Relaxed point defects in Ca2SbBiCs2 (Pmma)

Each is one defect in a periodic cell, named by the atoms that it adds and removes. Nearby atoms may have rearranged, and its site needn't be the most stable one. Unless it was free, the lattice is the bulk crystal's, which may come from another functional.

One interstitial Cs atom (Bi16Ca32Cs33Sb16, charge +1), relaxed in r2SCAN+rVV10:
97
Lattice="0 0 -17.6218 0 15.3945 -8.8109 15.3964 0 -8.8109" pbc="T T T"
Cs 12.954 14.941 -32.015
Cs 13.496 11.47 -29.609
Sb 13.482 7.683 -28.051
Bi 9.628 11.551 -28.149
Ca 11.557 13.499 -26.464
Ca 11.557 5.781 -26.414
Ca 7.698 9.603 -26.438
Ca 11.548 9.604 -26.438
Ca 3.838 13.498 -26.409
Ca 7.698 13.486 -26.436
Sb 9.627 7.692 -24.803
Bi 13.48 3.844 -24.662
Bi 5.768 11.55 -24.726
Bi 13.483 11.564 -24.75
Cs 9.567 3.832 -23.258
Cs 1.9 11.474 -23.262
Cs 9.634 11.556 -23.255
Cs 5.764 7.685 -23.196
Cs 13.487 7.765 -23.205
Cs 15.387 1.857 -22.033
Cs 1.926 7.689 -20.888
Cs 9.583 7.733 -20.891
Cs 9.529 0.026 -20.849
Cs 5.765 3.848 -20.826
Cs 13.081 4.294 -20.766
Cs 5.811 11.502 -20.828
Cs 13.472 11.554 -20.824
Cs 2.437 14.945 -20.843
Bi 9.605 11.529 -19.381
Sb 13.474 0.008 -19.334
Bi 1.922 3.843 -19.321
Bi 9.59 3.879 -19.32
Sb 5.792 7.715 -19.312
Sb 13.442 7.723 -19.252
Bi 1.956 11.511 -19.319
Sb 5.802 15.366 -19.25
Sb 5.759 0.009 -19.238
Ca 11.551 1.914 -17.657
Ca 15.394 1.904 -17.652
Ca 3.88 5.822 -17.701
Ca 0.009 13.496 -17.663
Ca 11.516 13.459 -17.704
Ca 0.002 1.905 -17.599
Ca 3.844 1.914 -17.595
Ca 7.697 1.923 -17.625
Ca 0.008 5.785 -17.603
Ca 7.698 5.829 -17.627
Ca 11.514 5.822 -17.553
Ca 15.387 5.787 -17.649
Ca 0.017 9.603 -17.623
Ca 3.885 9.601 -17.623
Ca 7.697 9.603 -17.627
Ca 11.512 9.602 -17.63
Ca 15.378 9.602 -17.629
Ca 7.697 13.455 -17.627
Ca 15.387 13.496 -17.587
Ca 3.88 13.459 -17.549
Sb 9.637 0.009 -16.012
Sb 1.953 7.721 -16.002
Sb 9.59 15.366 -16.004
Sb 1.922 0.008 -15.915
Bi 13.473 3.845 -15.933
Bi 5.805 3.879 -15.932
Sb 9.603 7.716 -15.942
Bi 5.79 11.529 -15.871
Bi 13.439 11.511 -15.933
Cs 2.316 4.293 -14.488
Cs 5.863 0.025 -14.399
Cs 13.473 0.001 -14.368
Cs 9.63 3.847 -14.423
Cs 5.813 7.732 -14.36
Cs 13.47 7.689 -14.362
Cs 9.584 11.501 -14.421
Cs 1.924 11.553 -14.424
Cs 9.63 0 -12.075
Cs 9.631 7.686 -12.053
Cs 5.829 3.832 -11.992
Cs 13.474 3.845 -12.009
Cs 1.908 7.766 -12.046
Cs 5.762 11.555 -11.994
Bi 1.915 3.844 -10.588
Bi 9.639 3.838 -10.504
Bi 1.913 11.564 -10.501
Sb 13.476 0.003 -10.43
Sb 5.767 7.692 -10.45
Ca 3.842 1.898 -8.843
Ca 7.697 1.891 -8.816
Ca 11.554 1.898 -8.785
Ca 3.838 5.781 -8.838
Ca 7.698 5.789 -8.816
Ca 3.847 9.604 -8.814
Sb 1.921 0.002 -7.199
Sb 1.914 7.683 -7.2
Bi 5.756 3.838 -7.126
Cs 5.766 -0.001 -5.552
Cs 1.92 3.845 -5.618
Cs 1.923 -0.001 -3.26

Bi in place of one Ca atom (Bi17Ca31Cs32Sb16, charge +2, atomic moments summing to 0.5 μB), relaxed in r2SCAN+rVV10:
96
Lattice="0 0 -17.6218 0 15.3945 -8.8109 15.3964 0 -8.8109" pbc="T T T"
Cs 13.462 15.382 -31.964
Cs 9.623 15.393 -29.682
Cs 13.469 11.55 -29.62
Sb 13.489 7.682 -28.079
Bi 9.616 11.543 -28.141
Ca 11.528 5.812 -26.515
Ca 3.861 13.48 -26.508
Ca 7.699 9.606 -26.425
Ca 11.55 9.608 -26.439
Ca 7.7 13.495 -26.439
Ca 11.54 13.485 -26.432
Sb 9.654 7.667 -24.803
Bi 13.533 3.786 -24.725
Bi 13.47 11.542 -24.718
Bi 5.74 11.583 -24.73
Cs 9.575 3.844 -23.24
Cs 5.779 7.706 -23.18
Cs 13.477 7.751 -23.175
Cs 1.918 11.495 -23.235
Cs 9.615 11.543 -23.243
Cs 9.618 7.706 -20.874
Cs 1.919 7.75 -20.879
Cs 5.821 3.845 -20.814
Cs 13.476 3.845 -20.753
Cs 5.781 11.544 -20.811
Cs 13.477 11.496 -20.82
Sb 5.755 0.018 -19.268
Sb 13.47 0.002 -19.253
Bi 1.863 3.786 -19.329
Bi 9.618 3.852 -19.339
Sb 5.742 7.666 -19.252
Sb 13.472 7.705 -19.266
Bi 1.925 11.543 -19.337
Bi 9.656 11.583 -19.324
Bi 0 1.903 -17.621
Ca 3.886 1.907 -17.621
Ca 7.703 1.909 -17.622
Ca 11.542 1.909 -17.622
Ca 0 5.833 -17.621
Ca 7.702 5.79 -17.616
Ca 11.543 5.798 -17.622
Ca 0 9.611 -17.622
Ca 3.846 9.608 -17.616
Ca 7.696 9.606 -17.63
Ca 11.552 9.604 -17.617
Ca 0 13.487 -17.622
Ca 3.855 13.485 -17.622
Ca 7.696 13.496 -17.616
Ca 3.868 5.812 -17.539
Ca 11.533 13.48 -17.546
Sb 9.616 0.003 -15.979
Sb 1.854 0.07 -15.994
Sb 1.908 7.682 -15.974
Sb 9.618 7.706 -15.987
Bi 5.756 3.835 -15.903
Bi 13.472 3.851 -15.915
Bi 5.78 11.543 -15.913
Bi 13.486 11.567 -15.905
Cs 5.828 0.008 -14.358
Cs 13.473 0.005 -14.426
Cs 1.939 3.863 -14.404
Cs 9.623 3.853 -14.435
Cs 13.467 7.7 -14.374
Cs 9.606 11.53 -14.408
Cs 1.928 11.55 -14.434
Cs 5.772 15.393 -14.373
Cs 5.793 7.719 -14.345
Cs 9.568 0.008 -12.074
Cs 1.929 7.7 -12.058
Cs 9.603 7.719 -12.087
Cs 1.933 15.382 -12.091
Cs 1.923 0.005 -12.006
Cs 5.773 3.854 -11.997
Cs 13.457 3.863 -12.028
Cs 5.79 11.529 -12.025
Sb 5.779 0.002 -10.454
Bi 9.64 3.835 -10.529
Bi 1.923 3.85 -10.517
Bi 1.909 11.567 -10.527
Sb 13.542 0.068 -10.438
Sb 5.777 7.705 -10.446
Ca -0.001 1.907 -8.811
Ca 3.854 1.909 -8.811
Ca 7.692 1.909 -8.811
Ca 11.51 1.907 -8.811
Ca 0 5.797 -8.811
Ca 3.852 5.798 -8.811
Ca 7.694 5.79 -8.817
Ca -0.001 9.601 -8.811
Ca 3.844 9.604 -8.815
Ca 0.001 13.455 -8.81
Sb 1.925 0.002 -7.18
Sb 9.64 0.019 -7.164
Sb 1.924 7.704 -7.166
Bi 5.778 3.853 -7.094
Cs 1.92 3.846 -5.68

Bi in place of one Ca atom (Bi17Ca31Cs32Sb16, charge +1), relaxed in r2SCAN+rVV10:
96
Lattice="0 0 -17.6218 0 15.3945 -8.8109 15.3964 0 -8.8109" pbc="T T T"
Cs 9.626 15.39 -29.683
Cs 13.469 11.547 -29.621
Sb 13.482 7.682 -28.071
Bi 9.62 11.541 -28.141
Ca 11.538 5.8 -26.474
Ca 3.86 13.48 -26.477
Ca 7.7 9.603 -26.423
Ca 11.551 9.606 -26.432
Ca 7.701 13.491 -26.437
Ca 11.544 13.483 -26.433
Sb 9.645 7.677 -24.794
Bi 13.496 3.822 -24.71
Bi 13.476 11.544 -24.72
Bi 5.755 11.566 -24.727
Cs 13.481 0.006 -23.175
Cs 9.59 3.838 -23.234
Cs 5.775 7.701 -23.185
Cs 13.482 7.734 -23.169
Cs 1.92 11.516 -23.236
Cs 9.621 11.547 -23.242
Cs 1.914 7.734 -20.884
Cs 9.622 7.701 -20.869
Cs 5.808 3.839 -20.821
Cs 13.473 3.849 -20.775
Cs 5.776 11.547 -20.813
Cs 13.476 11.515 -20.82
Sb 5.762 0.011 -19.267
Sb 13.471 0 -19.258
Bi 1.903 3.823 -19.344
Bi 9.622 3.847 -19.336
Sb 5.753 7.678 -19.259
Sb 13.472 7.7 -19.259
Bi 1.921 11.543 -19.335
Bi 9.641 11.566 -19.328
Bi 0 1.897 -17.623
Ca 3.866 1.905 -17.624
Ca 7.701 1.907 -17.623
Ca 11.547 1.907 -17.622
Ca 0.001 5.805 -17.621
Ca 3.86 5.801 -17.58
Ca 7.703 5.791 -17.623
Ca 11.542 5.795 -17.619
Ca 0 9.602 -17.622
Ca 3.846 9.607 -17.622
Ca 7.697 9.603 -17.631
Ca 11.547 9.601 -17.619
Ca 0 13.489 -17.622
Ca 3.852 13.483 -17.621
Ca 7.696 13.491 -17.618
Ca 11.536 13.48 -17.578
Sb 1.902 0.023 -15.976
Sb 9.62 0.002 -15.985
Sb 1.916 7.684 -15.981
Sb 9.618 7.701 -15.983
Bi 5.763 3.84 -15.911
Bi 13.472 3.85 -15.91
Bi 5.777 11.542 -15.913
Bi 13.48 11.559 -15.908
Cs 5.808 0.006 -14.361
Cs 13.47 0 -14.411
Cs 1.923 3.841 -14.429
Cs 9.623 3.854 -14.432
Cs 5.78 7.703 -14.358
Cs 13.467 7.696 -14.37
Cs 1.928 11.548 -14.432
Cs 9.612 11.534 -14.417
Cs 5.77 15.39 -14.371
Cs 9.589 0.006 -12.073
Cs 1.929 7.695 -12.062
Cs 9.617 7.702 -12.074
Cs 1.926 -0.001 -12.023
Cs 13.476 3.843 -12.003
Cs 5.774 3.854 -12
Cs 5.784 11.534 -12.015
Sb 13.494 0.021 -10.46
Bi 1.925 3.85 -10.522
Bi 9.635 3.84 -10.521
Bi 1.916 11.559 -10.525
Sb 5.776 0.002 -10.448
Sb 5.78 7.701 -10.448
Ca 0 1.906 -8.811
Ca 3.85 1.907 -8.811
Ca 7.696 1.907 -8.81
Ca 11.532 1.904 -8.81
Ca 0 5.794 -8.811
Ca 3.855 5.795 -8.813
Ca 7.695 5.791 -8.809
Ca 0 9.602 -8.811
Ca 3.849 9.601 -8.814
Ca 0 13.473 -8.811
Sb 1.925 0 -7.175
Sb 9.634 0.011 -7.166
Sb 1.924 7.7 -7.173
Bi 5.775 3.847 -7.097
Cs 1.924 3.849 -5.658
Cs 1.914 0.007 -3.258

Bi in place of one Ca atom (Bi17Ca31Cs32Sb16, charge +3), relaxed in r2SCAN+rVV10:
96
Lattice="0 0 -17.6218 0 15.3945 -8.8109 15.3964 0 -8.8109" pbc="T T T"
Cs 13.458 15.38 -31.938
Cs 13.468 11.547 -29.619
Sb 13.498 7.68 -28.086
Bi 9.613 11.539 -28.125
Ca 11.53 5.81 -26.534
Ca 3.858 13.483 -26.528
Ca 7.698 9.601 -26.412
Ca 11.561 9.595 -26.44
Ca 7.689 13.509 -26.442
Ca 11.543 13.491 -26.425
Sb 9.666 7.659 -24.798
Bi 13.561 3.755 -24.725
Bi 13.465 11.54 -24.716
Bi 5.733 11.595 -24.731
Cs 9.573 3.836 -23.237
Cs 5.774 7.705 -23.176
Cs 13.486 7.751 -23.172
Cs 1.908 11.489 -23.229
Cs 9.616 11.545 -23.233
Cs 9.619 0 -20.87
Cs 9.621 7.705 -20.879
Cs 1.909 7.752 -20.882
Cs 5.822 3.837 -20.817
Cs 13.48 3.84 -20.765
Cs 5.779 11.547 -20.821
Cs 13.488 11.49 -20.826
Sb 5.752 0.028 -19.275
Sb 13.469 0.002 -19.253
Bi 1.833 3.754 -19.328
Bi 9.617 3.854 -19.342
Sb 5.729 7.658 -19.256
Sb 13.469 7.713 -19.273
Bi 1.929 11.541 -19.338
Bi 9.662 11.594 -19.324
Bi -0.001 1.909 -17.622
Ca 3.893 1.911 -17.62
Ca 7.709 1.907 -17.623
Ca 11.534 1.904 -17.623
Ca 15.395 1.902 -17.622
Ca 0 5.836 -17.621
Ca 7.693 5.785 -17.617
Ca 11.544 5.803 -17.635
Ca -0.001 9.617 -17.622
Ca 3.835 9.596 -17.615
Ca 7.695 9.601 -17.643
Ca 11.56 9.612 -17.615
Ca -0.001 13.483 -17.621
Ca 3.851 13.492 -17.628
Ca 7.706 13.508 -17.613
Ca 3.865 5.81 -17.52
Ca 11.537 13.482 -17.526
Sb 9.613 -0.001 -15.977
Sb 1.821 0.102 -16.004
Sb 1.897 7.681 -15.968
Sb 9.615 7.708 -16.003
Bi 5.761 3.828 -15.897
Bi 13.47 3.854 -15.922
Bi 5.783 11.54 -15.929
Bi 13.493 11.565 -15.897
Cs 5.837 0.021 -14.354
Cs 13.475 0.009 -14.418
Cs 1.94 3.866 -14.377
Cs 9.618 3.856 -14.433
Cs 13.468 7.706 -14.373
Cs 1.928 11.548 -14.436
Cs 9.608 11.529 -14.408
Cs 5.792 7.716 -14.345
Cs 9.559 0.021 -12.078
Cs 13.455 3.866 -12.055
Cs 1.928 7.706 -12.059
Cs 9.602 7.716 -12.089
Cs 1.936 15.38 -12.117
Cs 1.919 0.007 -12.014
Cs 5.775 3.857 -11.999
Cs 5.786 11.528 -12.024
Sb 5.782 -0.001 -10.455
Bi 9.634 3.828 -10.536
Bi 1.924 3.853 -10.51
Bi 1.902 11.565 -10.535
Sb 13.574 0.1 -10.428
Sb 5.78 7.708 -10.43
Ca 3.86 1.904 -8.809
Ca 7.685 1.908 -8.81
Ca 11.503 1.911 -8.813
Ca -0.001 5.813 -8.812
Ca 3.85 5.803 -8.8
Ca 7.703 5.785 -8.816
Ca -0.001 9.595 -8.811
Ca 3.836 9.612 -8.817
Ca 0 13.448 -8.811
Sb 1.924 0.003 -7.178
Sb 9.643 0.028 -7.158
Sb 1.925 7.711 -7.16
Bi 5.778 3.855 -7.091
Cs 1.914 3.842 -5.668
Cs 5.775 0 -5.563

Sb in place of one Ca atom (Bi16Ca31Cs32Sb17, charge +3), relaxed in r2SCAN+rVV10:
96
Lattice="0 0 -17.6218 0 15.3945 -8.8109 15.3964 0 -8.8109" pbc="T T T"
Cs 13.444 15.362 -31.934
Cs 9.619 15.385 -29.682
Cs 13.462 11.543 -29.621
Sb 13.502 7.671 -28.079
Bi 9.613 11.535 -28.122
Ca 11.527 5.81 -26.54
Ca 3.86 13.479 -26.531
Ca 7.7 9.604 -26.405
Ca 11.559 9.597 -26.437
Ca 7.691 13.5 -26.439
Ca 11.543 13.487 -26.427
Bi 13.645 3.672 -24.759
Sb 9.675 7.649 -24.794
Sb 9.613 15.392 -24.786
Bi 13.469 11.539 -24.713
Bi 5.722 11.602 -24.724
Cs 9.568 3.832 -23.237
Cs 5.778 7.707 -23.18
Cs 13.489 7.758 -23.174
Cs 1.908 11.473 -23.227
Cs 9.615 11.542 -23.239
Cs 9.618 7.707 -20.876
Cs 1.907 7.758 -20.88
Cs 5.83 3.832 -20.818
Cs 13.486 3.832 -20.767
Cs 5.782 11.543 -20.817
Cs 13.49 11.474 -20.828
Sb 5.744 0.029 -19.267
Sb 13.47 0.001 -19.253
Bi 1.752 3.67 -19.294
Bi 9.616 3.852 -19.347
Sb 5.721 7.648 -19.26
Sb 13.47 7.708 -19.276
Bi 1.928 11.539 -19.343
Bi 9.675 11.602 -19.332
Ca 7.696 9.604 -17.651
Sb 0 1.898 -17.622
Ca 3.894 1.912 -17.62
Ca 7.717 1.905 -17.624
Ca 11.538 1.905 -17.623
Ca 0.001 5.834 -17.622
Ca 7.696 5.786 -17.622
Ca 11.544 5.798 -17.632
Ca 0 9.623 -17.622
Ca 3.839 9.598 -17.619
Ca 11.555 9.61 -17.621
Ca 0.001 13.483 -17.622
Ca 3.853 13.488 -17.628
Ca 7.706 13.5 -17.617
Ca 3.868 5.809 -17.516
Ca 11.537 13.479 -17.525
Sb 1.734 0.187 -16.04
Sb 1.895 7.672 -15.976
Sb 9.612 7.71 -16.01
Bi 5.756 3.824 -15.903
Bi 13.469 3.852 -15.92
Bi 5.784 11.536 -15.934
Bi 13.496 11.57 -15.906
Cs 5.854 0.018 -14.354
Cs 13.483 0.014 -14.418
Cs 1.957 3.878 -14.375
Cs 9.616 3.861 -14.434
Cs 13.461 7.704 -14.374
Cs 1.935 11.544 -14.434
Cs 9.605 11.524 -14.41
Cs 5.777 15.385 -14.374
Cs 5.797 7.72 -14.345
Cs 9.542 0.019 -12.08
Cs 13.44 3.879 -12.058
Cs 1.935 7.704 -12.059
Cs 9.599 7.72 -12.089
Cs 1.952 15.362 -12.122
Cs 1.913 0.013 -12.014
Cs 5.78 3.861 -11.999
Cs 5.791 11.523 -12.024
Sb 5.784 -0.001 -10.46
Bi 9.641 3.824 -10.531
Bi 1.927 3.852 -10.513
Bi 1.901 11.57 -10.528
Sb 13.663 0.186 -10.394
Sb 5.785 7.709 -10.424
Ca 0 1.905 -8.811
Ca 3.859 1.905 -8.811
Ca 7.68 1.906 -8.81
Ca 11.504 1.912 -8.814
Ca 0 5.804 -8.812
Ca 3.852 5.798 -8.802
Ca 7.702 5.786 -8.812
Ca 0 9.586 -8.811
Ca 3.841 9.609 -8.812
Ca 0 13.444 -8.811
Sb 1.926 0.001 -7.181
Sb 9.653 0.029 -7.168
Sb 1.926 7.707 -7.158
Bi 5.78 3.852 -7.087
Cs 1.91 3.834 -5.667

Sb in place of one Ca atom (Bi16Ca31Cs32Sb17, charge +2, atomic moments summing to 0.5 μB), relaxed in r2SCAN+rVV10:
96
Lattice="0 0 -17.6218 0 15.3945 -8.8109 15.3964 0 -8.8109" pbc="T T T"
Cs 13.464 15.388 -31.956
Cs 9.626 15.381 -29.674
Cs 13.458 11.554 -29.614
Sb 13.488 7.673 -28.076
Bi 9.61 11.539 -28.128
Ca 11.532 5.805 -26.503
Ca 3.853 13.483 -26.494
Sb 15.393 1.894 -26.433
Ca 15.392 5.816 -26.434
Ca 7.697 9.604 -26.402
Ca 11.551 9.6 -26.434
Ca 15.392 9.613 -26.434
Ca 7.688 13.497 -26.435
Ca 11.539 13.487 -26.427
Ca 15.393 13.485 -26.432
Sb 9.661 7.661 -24.791
Bi 13.567 3.745 -24.744
Bi 13.469 11.54 -24.715
Bi 5.733 11.588 -24.717
Cs 9.58 3.835 -23.229
Cs 5.77 7.697 -23.178
Cs 13.486 7.737 -23.168
Cs 1.906 11.49 -23.22
Cs 9.621 11.549 -23.24
Cs 1.906 7.74 -20.89
Cs 9.625 7.699 -20.878
Cs 5.811 3.834 -20.829
Cs 13.475 3.842 -20.76
Cs 13.485 11.493 -20.833
Cs 5.77 11.552 -20.815
Sb 5.742 0.022 -19.261
Sb 13.468 0 -19.256
Bi 1.822 3.745 -19.31
Bi 9.616 3.849 -19.345
Sb 5.732 7.663 -19.266
Sb 13.469 7.705 -19.272
Bi 1.92 11.542 -19.339
Bi 9.659 11.59 -19.337
Ca 7.693 9.605 -17.653
Ca 3.873 1.913 -17.622
Ca 7.705 1.908 -17.625
Ca 11.538 1.906 -17.622
Ca 15.393 1.905 -17.623
Ca 3.86 5.805 -17.554
Ca 7.691 5.788 -17.628
Ca 11.541 5.798 -17.63
Ca 15.393 5.799 -17.624
Ca 3.838 9.599 -17.623
Ca 11.548 9.609 -17.625
Ca 15.393 9.593 -17.623
Ca 3.851 13.487 -17.625
Ca 7.701 13.496 -17.619
Ca 11.538 13.483 -17.559
Ca 15.392 13.461 -17.622
Sb 9.611 0.004 -15.975
Sb 1.799 0.117 -16.026
Sb 1.9 7.672 -15.982
Sb 9.609 7.707 -16.004
Bi 5.751 3.833 -15.908
Bi 13.468 3.851 -15.916
Bi 5.779 11.536 -15.927
Bi 13.484 11.57 -15.911
Cs 13.474 0.007 -14.418
Cs 1.932 3.856 -14.398
Cs 9.623 3.867 -14.446
Cs 5.791 7.716 -14.36
Cs 13.453 7.695 -14.383
Cs 9.606 11.526 -14.418
Cs 1.932 11.551 -14.439
Cs 5.766 15.383 -14.378
Cs 5.832 0.021 -14.347
Cs 9.564 0.02 -12.082
Cs 1.935 7.695 -12.054
Cs 9.6 7.717 -12.078
Cs 1.926 15.386 -12.099
Cs 1.919 0.004 -12.014
Cs 5.766 3.865 -11.994
Cs 13.46 3.855 -12.036
Cs 5.785 11.529 -12.012
Sb 5.779 0.003 -10.456
Bi 1.922 3.849 -10.519
Bi 9.641 3.835 -10.525
Bi 1.905 11.571 -10.522
Sb 13.59 0.118 -10.409
Sb 5.78 7.709 -10.429
Ca 3.853 1.906 -8.811
Ca 7.686 1.908 -8.81
Ca 11.517 1.913 -8.811
Ca 3.85 5.797 -8.807
Ca 7.699 5.79 -8.808
Ca 3.841 9.61 -8.808
Sb 1.921 0.002 -7.176
Sb 9.647 0.02 -7.174
Sb 1.919 7.703 -7.165
Bi 5.776 3.849 -7.091
Cs 1.916 3.845 -5.676

One Ca vacancy (Bi16Ca31Cs32Sb16, charge -2), relaxed in r2SCAN+rVV10:
95
Lattice="0 0 -17.6218 0 15.3945 -8.8109 15.3964 0 -8.8109" pbc="T T T"
Cs 13.481 11.576 -29.643
Bi 9.624 11.547 -28.161
Sb 13.478 7.682 -28.069
Ca 7.698 9.602 -26.451
Ca 11.548 13.49 -26.451
Ca 11.55 5.789 -26.402
Ca 11.549 9.59 -26.448
Ca 3.851 13.486 -26.399
Ca 7.686 13.491 -26.45
Sb 9.593 7.728 -24.794
Sb 9.617 15.387 -24.819
Bi 5.806 11.512 -24.722
Bi 13.465 11.541 -24.744
Bi 13.368 3.955 -24.613
Sb 2.054 15.268 -24.645
Cs 13.669 0.178 -23.337
Cs 9.627 3.831 -23.242
Cs 5.759 7.68 -23.18
Cs 13.487 7.692 -23.178
Cs 1.911 11.559 -23.246
Cs 9.638 11.56 -23.242
Cs 13.445 15.369 -23.228
Cs 9.659 0.011 -20.896
Cs 1.909 7.691 -20.877
Cs 9.637 7.68 -20.875
Cs 5.769 3.83 -20.813
Cs 13.451 3.872 -20.782
Cs 5.759 11.56 -20.813
Cs 13.485 11.559 -20.809
Cs 1.951 15.37 -20.827
Bi 2.029 3.955 -19.441
Sb 13.342 15.267 -19.408
Sb 5.753 0.008 -19.255
Sb 13.476 0.005 -19.272
Bi 9.616 3.856 -19.312
Sb 5.805 7.728 -19.262
Bi 1.932 11.54 -19.311
Bi 9.59 11.512 -19.332
Sb 13.463 7.704 -19.236
Sb 5.779 15.386 -19.235
Ca 3.848 5.79 -17.653
Ca 11.544 13.486 -17.655
Ca 3.673 1.896 -17.62
Ca 7.66 1.905 -17.622
Ca 11.54 1.908 -17.622
Ca 0 5.639 -17.622
Ca 7.686 5.792 -17.608
Ca 11.548 5.79 -17.605
Ca 0 9.566 -17.622
Ca 3.848 9.59 -17.607
Ca 7.699 9.602 -17.604
Ca 11.549 9.615 -17.604
Ca 0.001 13.482 -17.622
Ca 3.849 13.489 -17.604
Ca 7.712 13.491 -17.605
Sb 1.918 7.681 -15.987
Sb 9.625 7.695 -15.967
Bi 5.754 3.84 -15.918
Bi 13.475 3.847 -15.891
Bi 5.773 11.547 -15.894
Bi 13.483 11.573 -15.92
Cs 1.743 3.646 -14.602
Cs 5.761 0.012 -14.37
Cs 9.648 3.837 -14.414
Cs 5.743 7.666 -14.382
Cs 1.916 11.576 -14.412
Cs 9.653 11.577 -14.443
Cs 13.484 7.666 -14.349
Cs 9.635 0.012 -12.063
Cs 1.913 7.667 -12.084
Cs 9.654 7.667 -12.051
Cs 5.749 3.838 -12.019
Cs 5.744 11.578 -11.991
Cs 13.653 3.645 -11.83
Bi 1.921 3.847 -10.542
Bi 9.642 3.84 -10.515
Sb 5.772 7.696 -10.465
Bi 1.913 11.572 -10.513
Ca 0 1.91 -8.811
Ca 3.858 1.909 -8.811
Ca 7.736 1.905 -8.811
Ca 11.724 1.898 -8.813
Ca 0 5.802 -8.811
Ca 3.849 5.791 -8.828
Ca 7.711 5.792 -8.825
Ca 0 9.643 -8.811
Ca 3.847 9.615 -8.828
Ca 0.001 13.692 -8.811
Sb 1.921 0.005 -7.161
Sb 9.644 0.009 -7.177
Sb 1.933 7.704 -7.196
Bi 5.78 3.857 -7.121
Cs 1.945 3.872 -5.652
Cs 5.738 0.011 -5.537
Cs 1.728 0.177 -3.096

One Cs vacancy (Bi16Ca32Cs31Sb16, charge -1), relaxed in r2SCAN+rVV10:
95
Lattice="0 0 -17.6218 0 15.3945 -8.8109 15.3964 0 -8.8109" pbc="T T T"
Cs 13.476 11.558 -29.623
Sb 13.467 7.683 -28.073
Bi 9.609 11.54 -28.145
Ca 15.391 1.911 -26.505
Ca 3.855 13.484 -26.505
Ca 11.555 5.786 -26.426
Ca 7.691 9.609 -26.429
Ca 11.549 9.602 -26.438
Ca 7.681 13.503 -26.432
Ca 11.517 13.488 -26.418
Sb 9.621 7.698 -24.791
Bi 13.487 11.56 -24.758
Bi 13.487 3.836 -24.725
Bi 5.76 11.559 -24.726
Cs 9.639 3.832 -23.234
Cs 5.756 7.713 -23.178
Cs 13.49 7.682 -23.178
Cs 9.606 11.563 -23.235
Cs 1.925 11.773 -23.158
Cs 13.734 0 -23.077
Cs 9.645 0.001 -20.876
Cs 1.925 7.707 -20.879
Cs 9.623 7.698 -20.863
Cs 13.475 3.838 -20.811
Cs 5.775 3.852 -20.823
Cs 13.47 11.544 -20.822
Cs 5.771 11.558 -20.812
Bi 1.925 3.867 -19.388
Sb 5.79 0.001 -19.323
Bi 9.609 3.855 -19.334
Sb 5.779 7.683 -19.264
Sb 13.467 7.713 -19.263
Bi 1.924 11.465 -19.322
Bi 9.638 11.54 -19.333
Sb 13.378 0 -19.245
Ca 0.025 13.52 -17.754
Ca 3.824 13.517 -17.754
Ca 3.856 1.911 -17.694
Ca 15.391 13.484 -17.694
Ca 7.681 1.893 -17.621
Ca 11.517 1.908 -17.607
Ca 0.013 5.779 -17.619
Ca 3.837 5.778 -17.621
Ca 7.692 5.786 -17.618
Ca 11.549 5.793 -17.627
Ca -0.001 9.576 -17.612
Ca 3.85 9.577 -17.612
Ca 7.695 9.603 -17.629
Ca 11.555 9.609 -17.616
Ca 7.729 13.487 -17.606
Ca 11.566 13.502 -17.619
Sb 1.925 0.001 -16.129
Sb 9.588 0 -15.963
Sb 1.925 7.666 -15.965
Sb 9.622 7.699 -15.98
Bi 5.76 3.837 -15.916
Bi 13.488 3.835 -15.948
Bi 5.759 11.559 -15.947
Bi 13.487 11.559 -15.914
Cs 1.925 11.584 -14.465
Cs 13.506 0.001 -14.411
Cs 9.606 3.832 -14.424
Cs 5.756 7.681 -14.367
Cs 13.49 7.713 -14.367
Cs 9.639 11.563 -14.424
Cs 5.513 0 -14.268
Cs 1.926 3.622 -14.347
Cs 9.604 0 -12.063
Cs 1.925 7.689 -12.067
Cs 9.623 7.698 -12.052
Cs 5.771 3.837 -12.001
Cs 13.47 3.851 -12.012
Cs 5.775 11.544 -12.012
Bi 1.925 11.528 -10.577
Sb 13.456 0 -10.511
Bi 1.924 3.931 -10.512
Bi 9.638 3.855 -10.522
Sb 5.779 7.712 -10.453
Sb 5.867 0 -10.433
Ca 0.025 1.876 -8.944
Ca 3.825 1.878 -8.943
Ca 7.729 1.908 -8.795
Ca 11.566 1.893 -8.808
Ca 0 5.819 -8.802
Ca 3.85 5.818 -8.802
Ca 7.696 5.793 -8.817
Ca 0.013 9.617 -8.808
Ca 3.838 9.617 -8.81
Sb 1.926 0.002 -7.213
Sb 9.659 0 -7.152
Sb 1.926 7.728 -7.154
Bi 5.759 3.836 -7.135
Cs 1.925 3.811 -5.654
Cs 5.738 0 -5.601
Cs 1.926 0.001 -3.279
